Relaxed surfaces of BeC2O6H2 (C2/c)

Miller indices refer to the conventional cell with roughly a = 7.0 Å, b = 5.0 Å, c = 12.1 Å, beta = 89.7°. A slab's termination, or an adsorbate's site, needn't be the most stable one. Unless it was free, the lattice is the bulk crystal's, which may come from another functional.

A (001) slab (2 Be, 4 C, 4 H and 12 O atoms), relaxed in r2SCAN:
22
Lattice="4.3131 0 0 1.2773 4.1196 0 0 0 24.2775" pbc="T T F"
O 4.496 3.231 6.707
H 4.136 2.325 6.814
O 3.209 1.05 7.736
C 4.093 3.962 7.725
O 3.348 3.499 8.628
Be 2.937 2.004 9.037
O 1.39 2.056 9.452
O 3.77 1.444 10.327
C 0.725 1.462 10.339
H 2.282 0.901 11.232
O 1.308 0.832 11.34
O 4.282 3.287 12.938
H 3.308 3.218 13.045
C 4.866 2.658 13.938
O 1.82 2.676 13.951
O 4.2 2.064 14.825
Be 2.653 2.116 15.241
O 2.242 0.621 15.65
O 2.381 3.07 16.542
C 1.498 0.157 16.552
H 1.454 1.795 17.464
O 1.094 0.889 17.57

A (001) slab (4 Be, 8 C, 8 H and 24 O atoms), relaxed in r2SCAN with the first 26 atoms held:
44
Lattice="4.3131 0 0 1.2773 4.1196 0 0 0 36.7407" pbc="T T F"
H 2.293 0.889 11.227
O 1.318 0.82 11.336
O 4.272 3.299 12.942
H 3.298 3.23 13.051
C 4.857 2.677 13.947
O 1.813 2.697 13.958
O 4.194 2.088 14.839
Be 2.645 2.141 15.255
O 2.237 0.646 15.67
C 1.478 0.186 16.562
O 2.36 3.101 16.551
H 1.411 1.84 17.458
O 1.057 0.93 17.567
O 4.299 3.017 19.173
H 3.945 2.107 19.282
O 2.996 0.846 20.189
C 3.878 3.76 20.179
O 3.119 3.301 21.07
Be 2.711 1.806 21.486
O 1.162 1.859 21.902
O 3.543 1.25 22.783
C 0.499 1.27 22.794
H 2.058 0.717 23.69
O 1.084 0.648 23.799
O 4.038 3.126 25.405
H 3.063 3.057 25.514
O 4.52 3.205 6.706
H 4.158 2.3 6.812
O 3.225 1.026 7.73
C 4.108 3.939 7.719
O 3.356 3.478 8.616
Be 2.947 1.983 9.028
O 1.399 2.036 9.442
C 0.735 1.445 10.332
O 3.78 1.425 10.32
O 1.576 2.522 26.421
C 4.621 2.502 26.409
O 3.956 1.911 27.298
Be 2.409 1.964 27.713
O 2 0.469 28.125
C 1.248 0.008 29.022
O 2.131 2.921 29.01
H 1.198 1.647 29.929
O 0.836 0.742 30.035
